Trigonal CaMg2As2O8 from first principles

This crystal was built from SrMg2P2O8 (P-3; itself a constructed crystal) by replacing Sr by Ca, then replacing P by As.

Our DFT code relaxed the cell in r2SCAN, with our DFT code's soft PAW datasets, plane waves to 500 eV, Gaussian smearing of 0.02 eV. A copy was also relaxed with the hybrid HSE06 (our DFT code) and PBEsol (our DFT code).

Computing times, on virtual CPUs of a shared AMD EPYC server
Method | k-points | One run
r2SCAN (our DFT code) | 6×6×4 | 50 s on 1 CPU
PBEsol (our DFT code) | 6×6×4 | 34 s on 1 CPU
r2SCAN+rVV10 (our DFT code) | 6×6×4 | 33 s on 1 CPU
DD-RSH-CAM (VASP) | 3×3×2 | not given
HSE06 (our DFT code) | 3×3×2 | 40 s on 1 CPU
One run is the wall time to compute the 13-atom cell from scratch, at fixed geometry with those k-points, plus any analysis of its bands, orbitals and charges, which differs between methods. One run of DD-RSH-CAM (VASP) leaves out the run for its permittivity. Semilocal runs correct the energies, forces and stresses of HSE06 (our DFT code) for a coarse k-mesh, and a single run's time leaves them out.

The HSE06 k-mesh is coarse, which can put its gap about 0.05 eV off.

Band gap (eV): r2SCAN gives 4.43, HSE06 gives 5.64, PBEsol gives 3.65
Formation energy (eV/atom): r2SCAN gives −2.286, HSE06 gives −2.187, PBEsol gives −2.135
Volume per atom (Å³): r2SCAN gives 14.60, HSE06 gives 14.69, PBEsol gives 14.64
Mean static permittivity: r2SCAN gives 7.6, PBEsol gives 9.9
Bulk modulus (GPa): HSE06 gives 80, PBEsol gives 80
Harmonic-mean electron mass (m_e): r2SCAN gives 0.473, HSE06 gives 0.461, PBEsol gives 0.469

In r2SCAN the gap is nearly direct; the valence edge is mainly O p; the conduction edge is mainly Mg s, O s and Ca s. The hybrid DD-RSH-CAM in the program VASP disagrees on the band gap, giving 8.43 eV.

At 0 K, r2SCAN finds no imaginary vibration at the zone centre.

The crystal is trigonal, P-3 (No. 147), with a = 5.348 Å, c = 7.661 Å. Its sites are O 2d (2/3, 1/3, 0.472), 6g (0.6482, 0.0264, 0.181); Mg 2d (1/3, 2/3, 0.282); As 2d (2/3, 1/3, 0.257); Ca 1a (0, 0, 0). Ca has 6 O at 2.40 Å; Mg has 4 O at 1.88 to 1.97 Å; As has 4 O at 1.65 to 1.70 Å.